Relaxed surfaces of Hf3NbO (Pm-3m)

Miller indices refer to the conventional cell with roughly a = 4.5 Å. A slab's termination, or an adsorbate's site, needn't be the most stable one. Unless it was free, the lattice is the bulk crystal's, which may come from another functional.

A (100) slab (6 Hf, 2 Nb and 2 O atoms), relaxed in r2SCAN with the first 5 atoms held:
10
Lattice="4.4419 0 0 0 4.4419 0 0 0 21.6628" pbc="T T F"
Hf 2.221 0 9.721
Hf 0 2.221 9.721
O 2.221 2.221 9.721
Nb 0 0 11.942
Hf 2.221 2.221 11.942
Hf 2.221 2.221 7.529
Nb 0 0 7.737
Hf 2.221 0 14.022
Hf 0 2.221 14.022
O 2.221 2.221 14.334

A (100) slab (6 Hf, 2 Nb and 2 O atoms), relaxed in r2SCAN with the first 5 atoms held:
10
Lattice="4.4419 0 0 0 4.4419 0 0 0 21.6628" pbc="T T F"
Hf 2.221 2.221 6.279
Nb 0 0 6.487
Hf 2.221 0 8.471
Hf 0 2.221 8.471
O 2.221 2.221 8.471
Hf 2.221 2.221 10.692
Nb 0 0 10.831
Hf 2.221 0 12.846
Hf 0 2.221 12.846
O 2.221 2.221 13.141

A (100) slab with H added as an adsorbate (1 H, 12 Hf, 4 Nb and 4 O atoms), relaxed in r2SCAN with the first 10 atoms held:
21
Lattice="4.4419 4.4419 0 -4.4419 4.4419 0 0 0 21.6628" pbc="T T F"
O -2.221 2.221 6.078
O 2.221 2.221 6.078
Hf 0 2.221 6.391
Hf -2.221 4.442 6.391
Hf 2.221 4.442 6.391
Hf 0 6.663 6.391
Nb 0 0 8.471
Hf -2.221 2.221 8.471
Hf 2.221 2.221 8.471
Nb 0 4.442 8.471
O -2.219 2.223 10.661
O 2.224 2.225 10.677
Hf 2.239 4.43 10.741
Hf -0.012 6.65 10.734
Hf 0.003 2.234 10.768
Hf -2.238 4.446 10.763
Nb 0.016 4.457 12.679
Nb 0.055 0.061 12.796
Hf 2.181 6.632 12.894
Hf -2.26 6.613 12.956
H 0.997 1.077 14.183

A (100) slab with H added as an adsorbate (1 H, 12 Hf, 4 Nb and 4 O atoms), relaxed in r2SCAN with the first 10 atoms held:
21
Lattice="4.4419 4.4419 0 -4.4419 4.4419 0 0 0 21.6628" pbc="T T F"
O -2.221 2.221 6.078
O 2.221 2.221 6.078
Hf 0 2.221 6.391
Hf -2.221 4.442 6.391
Hf 2.221 4.442 6.391
Hf 0 6.663 6.391
Nb 0 0 8.471
Hf -2.221 2.221 8.471
Hf 2.221 2.221 8.471
Nb 0 4.442 8.471
Hf 0 1.977 10.646
O -2.211 2.248 10.703
O 2.211 2.248 10.703
Hf -2.004 4.462 10.789
Hf 2.004 4.462 10.789
Hf 0 6.85 10.819
Nb 0 8.792 12.726
Nb 0 4.656 12.888
Hf -1.892 2.268 12.956
Hf 1.892 2.268 12.956
H 0 2.975 13.923

A (100) slab with H added as an adsorbate (1 H, 12 Hf, 4 Nb and 4 O atoms), relaxed in r2SCAN with the first 10 atoms held:
21
Lattice="4.4419 4.4419 0 -4.4419 4.4419 0 0 0 21.6628" pbc="T T F"
O -2.221 2.221 6.078
O 2.221 2.221 6.078
Hf 0 2.221 6.391
Hf -2.221 4.442 6.391
Hf 2.221 4.442 6.391
Hf 0 6.663 6.391
Nb 0 0 8.471
Hf -2.221 2.221 8.471
Hf 2.221 2.221 8.471
Nb 0 4.442 8.471
O -2.221 2.221 10.684
O 2.221 2.221 10.684
Hf 0 2.206 10.789
Hf -2.206 4.442 10.78
Hf 2.206 4.442 10.78
Hf 0 6.679 10.754
Nb 0 0.04 12.75
Nb 0 4.397 12.752
H 0 2.218 13.049
Hf -2.119 6.665 12.966
Hf 2.119 6.665 12.966

A (100) slab with H added as an adsorbate (1 H, 12 Hf, 4 Nb and 4 O atoms), relaxed in r2SCAN with the first 10 atoms held:
21
Lattice="4.4419 4.4419 0 -4.4419 4.4419 0 0 0 21.6628" pbc="T T F"
O -2.221 2.221 6.078
O 2.221 2.221 6.078
Hf 0 2.221 6.391
Hf -2.221 4.442 6.391
Hf 2.221 4.442 6.391
Hf 0 6.663 6.391
Nb 0 0 8.471
Hf -2.221 2.221 8.471
Hf 2.221 2.221 8.471
Nb 0 4.442 8.471
O -2.221 2.221 10.663
O 2.221 2.221 10.663
Hf 0 2.234 10.763
Hf -2.208 4.442 10.763
Hf 2.208 4.442 10.763
Hf 0 6.65 10.763
Nb 0 4.442 12.685
Nb 0 0 12.781
Hf -2.221 2.221 12.915
Hf 2.221 2.221 12.915
H 0 0 14.622

A (100) slab (12 Hf, 4 Nb and 4 O atoms), relaxed in r2SCAN with the first 10 atoms held:
20
Lattice="4.4419 4.4419 0 -4.4419 4.4419 0 0 0 21.6628" pbc="T T F"
O -2.221 2.221 6.078
O 2.221 2.221 6.078
Hf 0 2.221 6.391
Hf -2.221 4.442 6.391
Hf 2.221 4.442 6.391
Hf 0 6.663 6.391
Nb 0 0 8.471
Hf -2.221 2.221 8.471
Hf 2.221 2.221 8.471
Nb 0 4.442 8.471
O 2.22 2.22 10.66
O 2.22 6.662 10.66
Hf 0 2.231 10.785
Hf -2.232 4.442 10.785
Hf 2.231 4.442 10.785
Hf 0 6.652 10.785
Nb 0 0 12.734
Nb -0.002 4.44 12.734
Hf 2.221 2.22 12.949
Hf 2.218 6.661 12.949

A (100) slab with N added as an adsorbate (12 Hf, 1 N, 4 Nb and 4 O atoms), relaxed in r2SCAN with the first 10 atoms held:
21
Lattice="4.4419 4.4419 0 -4.4419 4.4419 0 0 0 21.6628" pbc="T T F"
Hf -2.221 2.221 6.279
Hf 2.221 2.221 6.279
Nb 0 0 6.487
Nb 0 4.442 6.487
O -2.221 2.221 8.471
Hf 0 2.221 8.471
O 2.221 2.221 8.471
Hf -2.221 4.442 8.471
Hf 2.221 4.442 8.471
Hf 0 6.663 8.471
Hf -2.221 2.221 10.703
Hf 2.221 2.221 10.703
Nb 0 0 10.837
Nb 0 4.442 10.856
Hf 0 2.184 12.914
Hf -2.258 4.442 12.914
Hf 2.258 4.442 12.914
Hf 0 6.699 12.914
N 0 0 13.22
O -2.221 2.221 13.178
O 2.221 2.221 13.178

A (100) slab with N added as an adsorbate (12 Hf, 1 N, 4 Nb and 4 O atoms), relaxed in r2SCAN with the first 10 atoms held:
21
Lattice="4.4419 4.4419 0 -4.4419 4.4419 0 0 0 21.6628" pbc="T T F"
O -2.221 2.221 6.078
O 2.221 2.221 6.078
Hf 0 2.221 6.391
Hf -2.221 4.442 6.391
Hf 2.221 4.442 6.391
Hf 0 6.663 6.391
Nb 0 0 8.471
Hf -2.221 2.221 8.471
Hf 2.221 2.221 8.471
Nb 0 4.442 8.471
O -2.221 2.22 10.675
Hf 0 2.222 10.744
O 2.221 2.22 10.675
Hf 0 6.663 10.736
Hf -2.222 4.442 10.769
Hf 2.222 4.442 10.769
Nb 0 0.065 12.739
Nb 0 4.379 12.739
Hf -2.179 2.221 12.911
Hf 2.179 2.221 12.911
N 0 2.222 13.175

A (100) slab (12 Hf, 4 Nb and 4 O atoms), relaxed in r2SCAN with the first 10 atoms held:
20
Lattice="4.4419 4.4419 0 -4.4419 4.4419 0 0 0 21.6628" pbc="T T F"
Hf -2.221 2.221 6.279
Hf 2.221 2.221 6.279
Nb 0 0 6.487
Nb 0 4.442 6.487
O -2.221 2.221 8.471
Hf 0 2.221 8.471
O 2.221 2.221 8.471
Hf -2.221 4.442 8.471
Hf 2.221 4.442 8.471
Hf 0 6.663 8.471
Hf -2.221 2.221 10.69
Hf 2.221 2.221 10.69
Nb 0 0 10.872
Nb 0 4.442 10.869
Hf 0 2.221 12.861
Hf -2.221 4.442 12.861
Hf 2.221 4.442 12.861
Hf 0 6.663 12.861
O -2.221 2.221 13.158
O 2.221 2.221 13.158
